Relaxed crystal structures

KPdAs2 (P2/m), relaxed in r2SCAN+rVV10:
{"group": "P2/m", "cell": {"a": 3.977, "b": 4.218, "c": 5.985, "beta": 102.3}, "sites": [["K", "1a", 0, 0, 0], ["Pd", "1g", 0.5, 0, 0.5], ["As", "2n", 0.2822, 0.5, 0.6372]]}

PdPtAs4 (P21/c), relaxed in r2SCAN+rVV10:
{"group": "P2_1/c", "cell": {"a": 5.997, "b": 5.997, "c": 5.997, "beta": 90.09}, "sites": [["Pd", "2a", 0, 0, 0], ["Pt", "2d", 0.5, 0, 0.5], ["As", "4e", 0.3841, 0.3842, 0.3834], ["As", "4e", 0.1165, 0.6166, 0.8844]]}

NiPdAs4 (P21/c), relaxed in r2SCAN+rVV10:
{"group": "P2_1/c", "cell": {"a": 5.873, "b": 5.871, "c": 5.871, "beta": 90.2}, "sites": [["Pd", "2a", 0, 0, 0], ["Ni", "2d", 0.5, 0, 0.5], ["As", "4e", 0.3895, 0.375, 0.3754], ["As", "4e", 0.129, 0.6127, 0.8875]]}

IrPdAs4 (P21/c), relaxed in r2SCAN+rVV10:
{"group": "P2_1/c", "cell": {"a": 5.965, "b": 5.993, "c": 5.988, "beta": 91.69}, "sites": [["Pd", "2a", 0, 0, 0], ["Ir", "2d", 0.5, 0, 0.5], ["As", "4e", 0.3923, 0.3807, 0.3761], ["As", "4e", 0.121, 0.6177, 0.8916]]}

Pd3CuAs8 (R-3), relaxed in r2SCAN+rVV10:
{"group": "R-3", "cell": {"a": 8.447, "c": 10.427}, "sites": [["Cu", "3a", 0, 0, 0], ["Pd", "9e", 0.5, 0, 0], ["As", "6c", 0, 0, 0.3844], ["As", "18f", 0.4241, 0.3439, 0.4598]]}

RuPdAs6 (Pn-3), relaxed in r2SCAN+rVV10:
{"group": "Pn-3", "origin": 2, "cell": {"a": 8.523}, "sites": [["Ru", "4b", 0, 0, 0], ["Pd", "4c", 0.5, 0.5, 0.5], ["As", "24h", 0.7545, 0.0994, 0.8951]]}

Pd5Pt3As16 (R-3), relaxed in r2SCAN+rVV10:
{"group": "R-3", "cell": {"a": 8.483, "c": 20.784}, "sites": [["Pd", "3a", 0, 0, 0], ["Pd", "3b", 0, 0, 0.5], ["Pt", "9e", 0.5, 0, 0], ["Pd", "9d", 0.5, 0, 0.5], ["As", "6c", 0, 0, 0.1918], ["As", "6c", 0, 0, 0.6922], ["As", "18f", 0.5778, 0.655, 0.2307], ["As", "18f", 0.5775, 0.6549, 0.7305]]}

Pd2PtAs6 (P21/c), relaxed in r2SCAN+rVV10:
{"group": "P2_1/c", "cell": {"a": 8.481, "b": 6, "c": 13.418, "beta": 108.42}, "sites": [["Pt", "2a", 0, 0, 0], ["Pt", "2b", 0.5, 0, 0], ["Pd", "4e", 0.6666, 0.0008, 0.3332], ["Pd", "4e", 0.1663, 0.0005, 0.3334], ["As", "4e", 0.128, 0.3836, 0.2557], ["As", "4e", 0.795, 0.3844, 0.5894], ["As", "4e", 0.4609, 0.3832, 0.9226], ["As", "4e", 0.5508, 0.617, 0.3336], ["As", "4e", 0.2167, 0.6152, 0.6667], ["As", "4e", 0.8837, 0.6165, -0.0004]]}

Pd2PtAs6 (Pbca), no spin, relaxed in r2SCAN+rVV10:
{"group": "Pbca", "cell": {"a": 18.001, "b": 6, "c": 5.999}, "sites": [["Pt", "4a", 0, 0, 0], ["Pd", "8c", 0.3334, 0.0004, 0.0012], ["As", "8c", 0.1279, 0.3836, 0.3857], ["As", "8c", 0.4614, 0.3839, 0.3834], ["As", "8c", 0.7945, 0.3838, 0.3826]]}

Pd3PtAs8 (R-3), relaxed in r2SCAN+rVV10:
{"group": "R-3", "cell": {"a": 8.483, "c": 10.405}, "sites": [["Pt", "3a", 0, 0, 0], ["Pd", "9e", 0.5, 0, 0], ["As", "6c", 0, 0, 0.3837], ["As", "18f", 0.423, 0.345, 0.4616]]}

Pd5Pt3As16 (P-1), no spin, relaxed in r2SCAN+rVV10:
{"group": "P-1", "cell": {"a": 12, "b": 5.998, "c": 5.998, "alpha": 89.98, "beta": 89.93, "gamma": 89.98}, "sites": [["Pt", "1a", 0, 0, 0], ["Pt", "1d", 0.5, 0, 0], ["Pt", "1g", 0, 0.5, 0.5], ["Pd", "1h", 0.5, 0.5, 0.5], ["Pd", "2i", 0.2499, -0.0005, 0.5005], ["Pd", "2i", 0.25, 0.4998, 0.0004], ["As", "2i", 0.1918, 0.3834, 0.3849], ["As", "2i", 0.6917, 0.3837, 0.3832], ["As", "2i", 0.0579, 0.6159, 0.8833], ["As", "2i", 0.5579, 0.6163, 0.8836], ["As", "2i", 0.3083, 0.8833, 0.1159], ["As", "2i", 0.8082, 0.8836, 0.1152], ["As", "2i", 0.4416, 0.1153, 0.6164], ["As", "2i", 0.9421, 0.116, 0.6166]]}

PdSbAs (P213), relaxed in r2SCAN+rVV10:
{"group": "P2_13", "cell": {"a": 6.254}, "sites": [["Pd", "4a", 0.9908, 0.9908, 0.9908], ["As", "4a", 0.3769, 0.3769, 0.3769], ["Sb", "4a", 0.6197, 0.6197, 0.6197]]}

Pd3PtAs8 (P21), relaxed in r2SCAN+rVV10:
{"group": "P2_1", "cell": {"a": 6.072, "b": 12.027, "c": 6.016, "beta": 89.89}, "sites": [["Pt", "2a", 0.1791, 0.124, 0.7489], ["Pd", "2a", 0.8188, 0.8665, 0.7504], ["Pd", "2a", 0.679, 0.1243, 0.2511], ["Pd", "2a", 0.3196, 0.8667, 0.2483], ["As", "2a", 0.0644, 0.1749, 0.366], ["As", "2a", 0.9322, 0.8157, 0.1339], ["As", "2a", 0.5645, 0.1748, 0.635], ["As", "2a", 0.4335, 0.8158, 0.8657], ["As", "2a", 0.3043, 0.0668, 0.127], ["As", "2a", 0.6937, 0.9247, 0.3736], ["As", "2a", 0.8038, 0.0658, 0.8724], ["As", "2a", 0.1938, 0.9244, 0.6267]]}

Pd3PtAs8 (P21/c), relaxed in r2SCAN+rVV10:
{"group": "P2_1/c", "cell": {"a": 12.002, "b": 6.001, "c": 5.999, "beta": 89.96}, "sites": [["Pt", "2a", 0, 0, 0], ["Pd", "2b", 0.5, 0, 0], ["Pd", "4e", 0.2499, -0.0004, 0.5007], ["As", "4e", 0.1918, 0.3836, 0.3853], ["As", "4e", 0.6917, 0.3835, 0.3831], ["As", "4e", 0.0579, 0.6161, 0.8834], ["As", "4e", 0.5583, 0.616, 0.884]]}
